Relaxed point defects in Ca5Al2Si2N8 (Pbcn)

Each is one defect in a periodic cell, named by the atoms that it adds and removes. Nearby atoms may have rearranged, and its site needn't be the most stable one. Unless it was free, the lattice is the bulk crystal's, which may come from another functional.

N in place of one Si atom (Al16Ca40N65Si15, charge -5), loosely relaxed in r2SCAN:
136
Lattice="9.2255 -6.1406 0 9.2255 6.1406 0 0 0 15.4479" pbc="T T T"
N 10.531 -3.165 0.035
N 3.301 -0.058 0.087
N 12.555 -0.067 0.079
N 10.532 2.999 0.08
Si 9.173 -3.62 1.059
Ca 10.527 -0.75 1.115
Si 13.912 -0.56 1.089
Si 4.656 -0.537 1.108
Si 9.17 2.512 1.087
Ca 12.525 -3.829 1.187
Ca 1.302 -0.715 1.236
Ca 12.552 2.331 1.182
N 8.787 -5.236 1.393
N 5.043 -2.166 1.383
N 14.276 -2.188 1.384
N 8.801 0.889 1.395
Ca 6.464 -4.071 1.578
Ca 7.39 -1.011 1.569
Ca 16.64 -1.007 1.614
Ca 6.433 2.057 1.625
N 9.076 -2.502 2.36
N 14.073 0.499 2.448
N 4.752 0.51 2.481
N 9.062 3.547 2.462
N 11.444 -0.835 3.389
N 11.721 -3.897 3.53
N 2.152 -0.915 3.522
Al 10.571 -2.444 3.573
Al 12.573 0.558 3.636
N 11.821 2.221 3.588
Al 10.581 3.569 3.645
Al 3.238 0.571 3.724
Ca 13.744 -2.253 3.919
Ca 4.686 -2.181 3.92
Ca 9.274 0.704 3.939
N 6.775 -3.901 3.98
Al 7.976 -2.459 3.997
N 7.103 -0.832 4.018
Al 15.221 0.549 4.011
Al 7.896 3.581 4.043
Ca 9.06 -5.265 4.1
N 16.407 -0.854 4.069
Al 5.923 0.558 4.05
N 6.634 2.251 4.105
N 9.476 -2.379 5.059
N 4.447 0.378 5.216
N 13.742 0.43 5.188
N 9.403 3.358 5.166
Ca 1.987 -1.197 6.038
Ca 11.015 -3.909 6.125
Ca 11.032 -1.087 6.233
Ca 12.186 2.014 6.188
N 13.388 -2.166 6.318
N 0.549 0.268 6.284
Ca 6.489 -3.938 6.448
N 4.331 -2.238 6.364
N 9.698 0.809 6.354
Ca 7.896 5.191 6.548
Ca 7.953 -0.895 6.617
Si 13.794 -0.553 6.635
Ca 5.74 2.263 6.58
Si 9.323 2.43 6.631
N 8.744 -5.016 6.74
Si 4.584 -0.578 6.669
N 7.952 2.909 7.644
N 15.129 -0.125 7.689
N 5.912 -0.004 7.661
N 12.578 0.162 7.787
N 10.546 3.11 7.81
N 7.703 -2.79 7.892
N 3.334 0.018 7.858
N 10.626 -2.704 8.073
Ca 10.384 -5.345 8.587
Si 9.112 -2.4 8.797
Si 4.663 0.605 8.83
Si 13.925 0.6 8.835
Si 9.179 3.611 8.814
Ca 12.619 -2.259 8.861
Ca 10.538 0.716 8.889
Ca 12.538 3.851 8.88
Ca 7.534 -4.952 8.996
N 5.064 2.229 9.152
N 14.219 2.207 9.237
N 8.78 5.212 9.177
N 8.792 -0.739 9.291
Ca 7.404 1.063 9.301
Ca 6.468 4.165 9.311
Ca 6.352 -1.974 9.373
N 9.025 -3.471 10.249
N 13.991 -0.447 10.242
N 9.076 2.603 10.241
N 4.771 -0.347 10.287
Al 10.556 -3.61 11.33
N 11.794 -2.244 11.409
Al 12.502 -0.556 11.406
Al 3.258 -0.527 11.396
N 2.053 0.841 11.383
N 11.329 0.854 11.379
Al 10.573 2.531 11.399
N 11.781 3.913 11.353
Ca 9.216 5.393 11.526
Ca 9.19 -0.889 11.579
Ca 4.607 2.224 11.563
Ca 13.846 2.191 11.592
Al 7.866 -3.613 11.758
Al 5.941 -0.514 11.818
Al 15.178 -0.53 11.774
Al 7.9 2.543 11.79
N 6.68 -2.196 11.93
N 7.122 0.885 11.935
N 16.353 0.856 11.936
N 6.702 3.932 11.863
N 9.388 -3.509 12.942
N 4.425 -0.445 12.989
N 13.673 -0.441 12.968
N 9.408 2.621 12.973
Ca 12.018 -2.033 13.839
Ca 11.059 1.044 13.841
Ca 1.815 1.064 13.824
Ca 12.009 4.131 13.858
N 9.652 5.287 14.048
N 9.652 -0.851 14.071
N 4.193 2.222 14.054
N 13.412 2.216 14.076
Si 9.279 -2.49 14.326
Ca 5.905 -2.277 14.284
Ca 7.924 0.798 14.284
Ca 17.15 0.799 14.272
Ca 5.92 3.861 14.281
Si 4.543 0.595 14.368
Si 13.79 0.584 14.359
Si 9.291 3.663 14.356
N 7.917 -2.98 15.322
N 15.153 0.084 15.348
N 5.905 0.124 15.375
N 7.93 3.169 15.358

N in place of one Si atom (Al16Ca40N65Si15, charge -2, atomic moments summing to 0.6 μB), loosely relaxed in r2SCAN:
136
Lattice="9.2255 -6.1406 0 9.2255 6.1406 0 0 0 15.4479" pbc="T T T"
N 10.534 -3.146 0.048
N 3.302 -0.071 0.069
N 12.555 -0.058 0.074
N 10.53 2.987 0.078
Si 9.172 -3.611 1.059
Ca 10.532 -0.754 1.122
Si 13.909 -0.551 1.089
Si 4.652 -0.544 1.098
Si 9.172 2.499 1.099
Ca 12.521 -3.822 1.188
Ca 1.3 -0.756 1.195
Ca 12.543 2.313 1.169
N 8.809 -5.241 1.384
N 5.026 -2.173 1.383
N 14.275 -2.183 1.382
N 8.795 0.875 1.398
Ca 6.449 -4.075 1.576
Ca 7.389 -1.028 1.57
Ca 16.638 -1.018 1.6
Ca 6.431 2.043 1.606
N 9.061 -2.553 2.41
N 4.721 0.492 2.489
N 14.061 0.489 2.469
N 9.068 3.537 2.482
N 11.417 -0.809 3.417
N 11.705 -3.88 3.579
Al 10.554 -2.419 3.641
N 2.007 -0.798 3.65
Al 12.551 0.583 3.643
N 11.815 2.273 3.61
Al 3.227 0.586 3.705
Al 10.561 3.616 3.684
Ca 9.168 -5.157 3.847
Ca 4.691 -2.207 3.884
Ca 13.772 -2.201 3.871
Ca 9.255 0.637 3.916
N 6.728 -3.874 4.025
Al 7.943 -2.454 4.039
N 7.057 -0.832 4.047
Al 5.905 0.578 4.049
Al 15.221 0.57 4.027
Al 7.895 3.601 4.034
N 16.426 -0.821 4.101
N 6.64 2.264 4.11
N 9.442 -2.324 5.104
N 13.728 0.449 5.21
N 4.408 0.475 5.237
N 9.382 3.506 5.238
Ca 12.082 2.003 6.141
Ca 11.702 -3.962 6.153
Ca 1.854 -1.1 6.156
N 4.209 -2.2 6.332
N 13.383 -2.194 6.308
Ca 10.972 -1.124 6.29
N 9.657 0.849 6.34
N 9.61 -5.327 6.422
N 8.461 -4.865 6.521
Ca 6.145 -3.9 6.529
Ca 7.787 5.172 6.547
Ca 7.975 -0.946 6.576
Si 4.548 -0.559 6.631
Si 13.759 -0.57 6.628
Ca 5.826 2.257 6.565
Si 9.292 2.466 6.63
N 5.904 -0.083 7.641
N 7.932 2.958 7.648
N 15.112 -0.157 7.68
N 7.862 -3.116 7.808
N 3.3 0.086 7.816
N 12.547 0.125 7.799
N 10.541 3.141 7.797
N 10.721 -2.962 8.054
Si 9.23 -2.554 8.761
Si 4.678 0.571 8.82
Si 13.906 0.574 8.824
Si 9.188 3.645 8.805
Ca 12.631 -2.268 8.937
Ca 10.537 0.757 8.888
Ca 1.338 0.887 8.929
Ca 12.565 3.84 8.88
N 8.825 -0.883 9.103
N 5.087 2.188 9.146
N 8.83 5.276 9.094
Ca 16.671 1.084 9.242
N 14.263 2.195 9.151
Ca 6.462 -2.032 9.334
Ca 7.435 1.023 9.272
Ca 6.462 4.107 9.355
N 4.781 -0.444 10.231
N 14.006 -0.436 10.243
N 9.064 2.638 10.219
N 9.069 -3.509 10.262
N 11.3 0.843 11.334
N 11.772 3.914 11.339
Al 10.578 -3.598 11.394
N 11.803 -2.23 11.407
Al 3.28 -0.543 11.396
Al 12.507 -0.54 11.412
N 2.093 0.851 11.353
Al 10.569 2.53 11.389
Ca 9.223 -0.885 11.545
Ca 4.612 2.207 11.596
Ca 13.86 2.211 11.582
Ca 9.227 5.314 11.567
Al 7.9 -3.622 11.771
Al 5.96 -0.546 11.781
Al 15.182 -0.537 11.787
Al 7.893 2.523 11.774
N 6.69 -2.231 11.874
N 7.161 0.84 11.852
N 16.387 0.837 11.868
N 6.694 3.915 11.857
N 9.401 -3.523 12.956
N 4.455 -0.437 12.961
N 13.681 -0.426 12.963
N 9.398 2.628 12.954
Ca 11.056 1.048 13.837
Ca 12.036 -2.02 13.86
Ca 1.824 1.056 13.854
Ca 12.018 4.127 13.858
N 9.657 -0.854 14.037
N 4.199 2.217 14.055
N 13.42 2.223 14.054
N 9.656 5.278 14.05
Si 9.288 -2.486 14.331
Ca 5.911 -2.274 14.276
Ca 7.928 0.783 14.278
Ca 17.157 0.79 14.274
Ca 5.923 3.86 14.295
Si 4.555 0.59 14.36
Si 13.794 0.595 14.358
Si 9.289 3.65 14.358
N 7.922 -2.976 15.326
N 5.906 0.114 15.378
N 15.155 0.099 15.356
N 7.931 3.162 15.368

N in place of one Si atom (Al16Ca40N65Si15, charge -4, atomic moments summing to 0.7 μB), loosely relaxed in r2SCAN:
136
Lattice="9.2255 -6.1406 0 9.2255 6.1406 0 0 0 15.4479" pbc="T T T"
N 10.528 -3.158 0.04
N 3.302 -0.058 0.081
N 12.552 -0.065 0.078
N 10.532 2.998 0.083
Si 9.169 -3.617 1.063
Ca 10.526 -0.761 1.118
Si 13.91 -0.557 1.088
Si 4.656 -0.541 1.1
Si 9.172 2.509 1.093
Ca 12.524 -3.82 1.185
Ca 1.298 -0.714 1.243
Ca 12.546 2.323 1.183
N 8.785 -5.234 1.389
N 5.035 -2.17 1.378
N 14.278 -2.187 1.379
N 8.799 0.884 1.395
Ca 6.457 -4.074 1.58
Ca 7.385 -1.017 1.574
Ca 16.643 -1 1.624
Ca 6.438 2.054 1.619
N 9.066 -2.52 2.383
N 4.756 0.5 2.481
N 14.063 0.49 2.458
N 9.07 3.541 2.476
N 11.424 -0.829 3.391
N 11.739 -3.888 3.541
Al 10.569 -2.446 3.606
N 2.136 -0.894 3.56
Al 12.559 0.557 3.644
N 11.817 2.23 3.612
Al 3.244 0.571 3.692
Al 10.581 3.583 3.664
Ca 4.682 -2.199 3.906
Ca 13.774 -2.218 3.885
Ca 9.283 0.647 3.928
N 6.737 -3.883 3.989
Al 7.957 -2.454 4.016
N 7.079 -0.83 4.047
Al 15.216 0.554 4.017
Al 7.902 3.59 4.039
Ca 9.075 -5.165 4.105
N 16.397 -0.854 4.085
Al 5.916 0.575 4.054
N 6.642 2.26 4.115
N 9.463 -2.387 5.082
N 13.732 0.416 5.198
N 4.419 0.453 5.231
N 9.4 3.444 5.206
Ca 11.542 -3.973 6.136
Ca 1.912 -1.13 6.082
Ca 12.158 2.007 6.173
N 9.758 -5.604 6.342
N 4.266 -2.199 6.35
N 13.358 -2.202 6.304
Ca 10.963 -1.14 6.299
N 9.691 0.83 6.336
Ca 6.392 -3.947 6.469
N 8.545 -5.044 6.561
Ca 7.951 -0.919 6.606
Si 13.762 -0.585 6.629
Ca 5.799 2.27 6.578
Si 9.321 2.447 6.629
Ca 7.855 5.154 6.563
Si 4.563 -0.55 6.652
N 7.952 2.918 7.649
N 15.107 -0.174 7.683
N 5.907 -0.021 7.651
N 3.317 0.087 7.831
N 12.552 0.123 7.791
N 10.547 3.135 7.808
N 7.748 -2.885 7.866
N 10.658 -2.888 8.057
Ca 10.428 -5.276 8.705
Si 9.157 -2.467 8.772
Si 4.669 0.609 8.826
Si 13.907 0.572 8.824
Si 9.181 3.629 8.815
Ca 12.602 -2.27 8.914
Ca 10.552 0.767 8.899
Ca 12.559 3.864 8.864
Ca 16.698 1.163 9.077
N 8.779 5.239 9.146
N 8.856 -0.785 9.209
N 5.078 2.226 9.156
N 14.228 2.188 9.187
Ca 7.43 1.041 9.288
Ca 6.466 4.142 9.342
Ca 6.393 -1.993 9.351
N 13.99 -0.446 10.245
N 9.075 2.619 10.235
N 9.035 -3.489 10.25
N 4.77 -0.38 10.256
N 11.785 3.912 11.343
Al 10.559 -3.61 11.351
N 11.788 -2.236 11.404
Al 3.262 -0.531 11.389
Al 12.501 -0.548 11.412
N 2.059 0.841 11.358
N 11.321 0.857 11.366
Al 10.572 2.537 11.403
Ca 9.212 5.379 11.536
Ca 9.218 -0.886 11.556
Ca 4.614 2.217 11.583
Ca 13.845 2.2 11.58
Al 7.874 -3.617 11.761
Al 5.945 -0.526 11.799
Al 15.175 -0.532 11.781
Al 7.898 2.538 11.786
N 6.676 -2.211 11.901
N 16.361 0.849 11.905
N 7.139 0.867 11.892
N 6.696 3.926 11.864
N 9.388 -3.514 12.946
N 4.432 -0.434 12.973
N 13.672 -0.438 12.968
N 9.403 2.623 12.97
Ca 12.019 -2.028 13.846
Ca 11.056 1.048 13.846
Ca 1.814 1.061 13.835
Ca 12.01 4.134 13.861
N 9.653 5.286 14.043
N 9.655 -0.852 14.05
N 4.195 2.224 14.052
N 13.41 2.218 14.062
Si 9.28 -2.487 14.327
Ca 5.907 -2.279 14.279
Ca 7.926 0.79 14.28
Ca 17.151 0.797 14.279
Ca 5.922 3.865 14.293
Si 4.546 0.597 14.363
Si 13.787 0.589 14.359
Si 9.291 3.662 14.359
N 7.917 -2.971 15.324
N 5.905 0.12 15.37
N 15.149 0.091 15.351
N 7.932 3.17 15.365

Ca in place of one N atom (Al16Ca41N63Si16, charge +1), loosely relaxed in r2SCAN:
136
Lattice="9.2255 -6.1406 0 9.2255 6.1406 0 0 0 15.4479" pbc="T T T"
N 3.369 -0.312 0.077
N 10.429 2.856 0.131
N 12.579 0.133 0.19
Ca 12.763 2.555 1.017
Si 9.319 -3.869 1.064
Ca 11.367 -1.824 1.093
Ca 1.256 -0.799 1.138
Si 4.8 -0.636 1.078
Si 13.916 -0.51 1.093
Si 8.962 2.651 1.115
Ca 3.385 1.903 1.172
N 13.952 -2.213 1.314
N 5.315 -2.204 1.409
Ca 7.685 -1.115 1.428
N 8.715 -5.433 1.464
Ca 10.688 0.651 1.52
N 8.516 1.063 1.522
Ca 6.612 -4.132 1.649
Ca 6.345 2.001 1.559
Ca 16.536 -1.033 1.67
N 9.121 -2.77 2.479
N 4.773 0.385 2.493
N 14.149 0.4 2.536
N 9.009 3.666 2.496
N 11.675 2.105 3.34
N 11.385 -0.909 3.42
N 11.801 -3.956 3.586
N 2.103 -0.911 3.606
Al 12.577 0.518 3.638
Al 10.564 3.563 3.606
Al 10.575 -2.582 3.679
Al 3.281 0.478 3.692
Ca 13.768 -2.261 3.835
Ca 9.223 -5.361 3.866
Ca 4.791 -2.205 3.869
Al 7.924 -2.545 4.048
Al 5.951 0.527 4.036
Ca 8.929 0.891 4.011
N 7.161 -0.864 4.133
Al 15.207 0.539 4.116
N 6.706 2.21 4.111
Al 7.887 3.635 4.085
N 6.715 -3.919 4.182
N 16.373 -0.855 4.249
N 9.429 -2.618 5.226
N 4.459 0.429 5.216
N 13.634 0.47 5.234
N 9.433 3.402 5.192
Ca 12.015 -4.145 6.133
Ca 1.812 -1.087 6.096
Ca 11.036 -1.059 6.14
Ca 11.988 2.019 6.12
N 9.678 -5.293 6.307
N 4.163 -2.223 6.288
N 13.373 -2.204 6.284
N 9.621 0.824 6.367
Ca 5.895 2.303 6.549
Ca 5.894 -3.859 6.587
Si 9.292 -3.669 6.614
Ca 7.903 -0.839 6.597
Ca 17.141 -0.76 6.611
Si 4.54 -0.597 6.612
Si 13.756 -0.585 6.621
Si 9.273 2.466 6.648
N 7.926 -3.198 7.62
N 5.893 -0.107 7.623
N 15.107 -0.109 7.638
N 7.911 2.984 7.629
N 10.52 -2.994 7.788
N 3.294 0.069 7.768
N 12.514 0.063 7.804
N 10.503 3.137 7.806
Si 9.152 -2.526 8.793
Ca 12.534 -2.313 8.848
Si 4.649 0.561 8.78
Si 13.877 0.574 8.799
Si 9.142 3.637 8.813
Ca 10.503 0.746 8.875
Ca 1.278 0.754 8.855
Ca 12.507 3.84 8.867
N 8.761 -0.897 9.089
N 5.034 2.191 9.079
N 14.226 2.208 9.058
N 8.767 5.268 9.112
Ca 6.396 -2.04 9.262
Ca 7.375 1.043 9.276
Ca 6.411 4.112 9.34
Ca 16.593 1.037 9.356
N 9.056 -3.547 10.191
N 4.733 -0.446 10.186
N 14.033 -0.383 10.24
N 9.012 2.626 10.221
N 11.826 -2.256 11.204
Al 10.572 -3.601 11.32
N 2.036 0.823 11.321
N 11.214 0.775 11.331
N 11.722 3.88 11.299
Al 3.242 -0.571 11.353
Al 12.498 -0.54 11.352
Al 10.52 2.483 11.387
Ca 9.09 -0.861 11.474
Ca 4.619 2.144 11.538
Ca 13.885 2.245 11.548
N 6.594 -2.324 11.645
Ca 9.217 5.252 11.558
Al 5.927 -0.604 11.733
Al 7.908 -3.612 11.781
Al 15.169 -0.546 11.824
N 7.115 0.805 11.796
Al 7.84 2.495 11.781
N 16.425 0.817 11.915
N 6.63 3.882 11.867
N 9.505 -3.285 12.92
N 4.434 -0.489 12.912
N 13.601 -0.458 12.98
N 9.352 2.554 12.965
Ca 11.825 -2.164 13.587
Ca 1.766 0.99 13.776
Ca 11.104 0.984 13.84
Ca 11.999 4.076 13.774
N 13.453 2.234 14.024
N 9.71 5.209 14.023
N 3.991 2.107 14.072
Ca 6.018 -2.303 14.245
Si 8.845 -2.103 14.153
Si 4.509 0.492 14.332
Ca 7.956 0.704 14.263
Ca 17.157 0.693 14.328
Si 9.255 3.607 14.339
Ca 5.758 3.811 14.292
Si 13.789 0.599 14.361
N 10.044 -0.963 14.737
N 15.139 0.031 15.343
N 5.904 0.163 15.35
N 8.105 -3.175 15.368
N 7.838 3.285 15.351

Ca in place of one N atom (Al16Ca41N63Si16, charge +3), relaxed in r2SCAN:
136
Lattice="9.2255 -6.1406 0 9.2255 6.1406 0 0 0 15.4479" pbc="T T T"
N 3.318 -0.218 0.065
N 12.417 -0.141 0.129
N 10.505 2.917 0.106
Ca 10.12 -1.266 0.643
Si 9.274 -3.769 1.005
Si 9.066 2.512 1.041
Ca 12.766 2.568 0.982
Ca 1.254 -0.787 1.137
Si 4.69 -0.56 1.105
Si 13.835 -0.611 1.115
Ca 12.531 -3.898 1.203
N 8.676 -5.34 1.325
N 8.806 0.824 1.322
N 5.194 -2.16 1.421
N 14.232 -2.241 1.403
Ca 7.366 -1.056 1.644
Ca 16.557 -1.092 1.61
Ca 6.391 1.999 1.601
Ca 6.542 -4.151 1.655
Ca 11.021 0.821 1.882
N 9.04 -2.694 2.436
N 14.015 0.418 2.512
N 4.75 0.451 2.502
N 9.019 3.441 2.489
N 11.764 -3.919 3.595
Al 10.568 -2.512 3.606
N 2.04 -0.876 3.559
N 11.318 -0.8 3.572
N 11.819 2.201 3.568
Al 10.561 3.571 3.649
Al 3.236 0.514 3.664
Al 12.634 0.521 3.807
Ca 9.237 -5.304 3.851
Ca 4.656 -2.254 3.901
Ca 13.857 -2.296 3.879
Al 7.898 -2.557 4.049
Ca 8.941 0.829 4.041
N 6.713 -3.952 4.125
N 7.123 -0.875 4.123
N 16.383 -0.893 4.127
Al 5.899 0.51 4.078
Al 15.224 0.504 4.067
N 6.707 2.161 4.144
Al 7.885 3.58 4.069
N 9.407 -2.631 5.198
N 4.395 0.387 5.233
N 9.409 3.446 5.208
N 13.739 0.442 5.284
Ca 12.015 -4.137 6.114
Ca 1.825 -1.07 6.104
Ca 11.048 -1.079 6.123
Ca 12.012 2.017 6.163
N 9.677 -5.298 6.298
N 4.211 -2.253 6.346
N 13.415 -2.232 6.328
N 9.629 0.83 6.363
Ca 5.926 -3.92 6.536
Si 9.293 -3.67 6.597
Ca 7.925 -0.834 6.581
Ca 17.156 -0.796 6.57
Si 4.551 -0.616 6.647
Ca 5.915 2.261 6.596
Si 9.278 2.472 6.641
Si 13.797 -0.615 6.662
N 7.929 -3.201 7.61
N 5.926 -0.117 7.626
N 7.925 2.98 7.641
N 15.146 -0.129 7.673
N 10.522 -3.006 7.784
N 12.547 0.066 7.801
N 10.523 3.135 7.794
N 3.341 0.015 7.856
Si 9.162 -2.535 8.79
Si 4.714 0.509 8.843
Si 13.901 0.55 8.822
Ca 1.309 0.733 8.84
Ca 10.525 0.758 8.811
Si 9.166 3.638 8.804
Ca 12.548 -2.353 8.862
Ca 12.528 3.799 8.876
Ca 6.414 -2.04 9.112
N 8.763 -0.908 9.088
N 5.066 2.144 9.143
N 14.278 2.179 9.142
N 8.802 5.265 9.113
Ca 7.403 1.041 9.314
Ca 16.615 1.016 9.305
Ca 6.438 4.1 9.329
N 9.043 -3.555 10.197
N 14.006 -0.462 10.228
N 9.052 2.63 10.214
N 4.936 -0.548 10.26
N 11.73 -2.241 11.242
Al 10.596 -3.674 11.327
Al 12.486 -0.584 11.339
N 2.152 0.797 11.278
N 11.335 0.85 11.271
N 11.801 3.88 11.307
Ca 9.331 -0.715 11.419
Al 3.364 -0.595 11.363
Al 10.565 2.519 11.35
Ca 9.25 5.277 11.545
Ca 13.665 2.073 11.554
Ca 4.662 2.165 11.57
Al 7.981 -3.707 11.767
Al 15.142 -0.555 11.796
N 7.168 0.885 11.838
N 16.286 0.885 11.844
Al 7.897 2.556 11.775
Al 6.096 -0.565 11.887
N 6.684 3.924 11.887
N 7.285 -2.068 12.493
N 9.499 -3.63 12.938
N 9.422 2.608 12.934
N 4.521 -0.53 12.958
N 13.584 -0.476 12.951
Ca 11.85 -2.137 13.65
Si 8.682 -2.32 13.748
Ca 1.812 0.951 13.802
Ca 11.028 1.02 13.802
Ca 11.957 4.089 13.756
N 9.643 -0.913 13.871
N 9.648 5.234 14.036
N 4.054 2.135 14.05
N 13.352 2.172 14.081
Ca 7.875 0.787 14.219
Ca 17.112 0.706 14.291
Si 9.269 3.616 14.33
Ca 5.806 3.81 14.298
Ca 5.829 -2.315 14.408
Si 4.529 0.524 14.356
Si 13.7 0.52 14.365
N 8.06 -2.903 15.288
N 7.885 3.144 15.326
N 5.9 0.135 15.385
N 15.045 0.054 15.37

Ca in place of one N atom (Al16Ca41N63Si16, charge +5), relaxed in r2SCAN:
136
Lattice="9.2255 -6.1406 0 9.2255 6.1406 0 0 0 15.4479" pbc="T T T"
N 3.288 -0.196 0.081
N 12.399 -0.191 0.138
N 10.499 2.947 0.073
Ca 10.024 -1.166 0.559
Si 9.097 2.497 1.026
Ca 12.646 2.64 0.976
Si 8.857 -3.67 1.143
Ca 1.258 -0.824 1.132
Si 13.821 -0.658 1.121
Si 4.67 -0.551 1.104
Ca 3.382 2.222 1.235
N 8.738 -5.292 1.274
N 8.849 0.802 1.288
N 14.252 -2.279 1.401
N 5.168 -2.158 1.405
Ca 16.558 -1.114 1.601
Ca 6.433 2.007 1.621
Ca 7.305 -0.991 1.7
Ca 15.462 1.925 1.654
Ca 11.061 0.725 1.957
N 9.143 -2.585 2.394
N 14.004 0.324 2.548
N 4.773 0.452 2.502
N 9.039 3.424 2.478
N 11.763 -3.939 3.547
N 2.067 -0.899 3.537
N 11.85 2.187 3.555
Al 10.618 -2.509 3.651
N 11.36 -0.812 3.673
Al 3.248 0.501 3.664
Al 10.58 3.551 3.652
Ca 9.274 -5.345 3.904
Ca 13.866 -2.288 3.895
Ca 4.614 -2.234 3.921
Al 12.669 0.517 3.863
N 6.738 -3.963 4.02
Al 7.891 -2.555 4.086
N 7.14 -0.876 4.125
N 16.447 -0.884 4.105
Al 5.91 0.517 4.094
Al 15.263 0.481 4.082
Ca 8.967 0.839 4.085
N 6.729 2.159 4.144
Al 7.913 3.573 4.07
N 9.414 -2.674 5.178
N 4.403 0.377 5.227
N 9.434 3.42 5.2
N 13.802 0.465 5.308
Ca 12.038 -4.154 6.141
Ca 1.839 -1.094 6.123
Ca 11.051 -1.091 6.166
Ca 12.024 2.008 6.191
N 9.695 -5.316 6.299
N 4.219 -2.258 6.343
N 13.426 -2.229 6.325
N 9.639 0.824 6.381
Ca 5.927 -3.919 6.554
Si 9.305 -3.691 6.602
Ca 7.935 -0.83 6.609
Ca 17.167 -0.807 6.593
Si 4.56 -0.621 6.649
Ca 5.926 2.266 6.602
Si 9.288 2.467 6.646
Si 13.817 -0.616 6.672
N 7.941 -3.21 7.605
N 5.932 -0.12 7.627
N 7.933 2.984 7.633
N 15.16 -0.136 7.689
N 10.529 -3.019 7.784
N 12.56 0.068 7.8
N 10.53 3.136 7.797
N 3.348 0.012 7.852
Si 9.169 -2.536 8.787
Si 4.719 0.507 8.84
Si 13.912 0.551 8.826
Ca 1.317 0.721 8.843
Ca 10.537 0.765 8.806
Si 9.17 3.639 8.8
Ca 12.559 -2.35 8.86
Ca 12.538 3.797 8.88
Ca 6.424 -2.04 9.117
N 8.77 -0.907 9.07
N 5.071 2.142 9.139
N 14.291 2.181 9.14
N 8.802 5.264 9.108
Ca 16.622 1.018 9.299
Ca 7.406 1.05 9.293
Ca 6.441 4.103 9.325
N 9.039 -3.541 10.207
N 14.013 -0.453 10.233
N 9.046 2.633 10.211
N 4.936 -0.549 10.263
N 11.732 -2.225 11.227
Al 10.601 -3.657 11.307
Al 3.359 -0.592 11.344
Al 12.49 -0.565 11.322
N 2.153 0.808 11.262
N 11.34 0.866 11.271
Al 10.561 2.529 11.338
N 11.801 3.885 11.309
Ca 9.332 -0.66 11.381
Ca 13.672 2.075 11.546
Ca 4.666 2.176 11.546
Ca 9.209 5.251 11.519
Al 7.983 -3.718 11.762
Al 15.139 -0.557 11.797
N 7.161 0.885 11.836
Al 7.89 2.556 11.764
Al 6.078 -0.551 11.88
N 16.299 0.873 11.859
N 6.676 3.921 11.898
N 7.281 -2.078 12.512
N 9.413 2.612 12.925
N 9.512 -3.634 12.969
N 4.5 -0.512 12.965
N 13.584 -0.464 12.956
Ca 11.868 -2.103 13.589
Si 8.684 -2.284 13.679
Ca 1.829 0.878 13.674
Ca 11.938 4.075 13.729
N 9.64 -0.892 13.82
Ca 11.03 1.04 13.781
N 9.618 5.239 14.033
N 3.978 2.146 14.082
N 13.349 2.168 14.123
Ca 17.1 0.676 14.24
Ca 7.852 0.81 14.196
Si 9.247 3.618 14.318
Ca 5.799 3.795 14.297
Ca 5.793 -2.289 14.404
Si 4.502 0.538 14.365
Si 13.692 0.511 14.384
N 8.124 -2.816 15.298
N 7.883 3.129 15.331
N 15.037 0.043 15.397
N 5.879 0.148 15.384
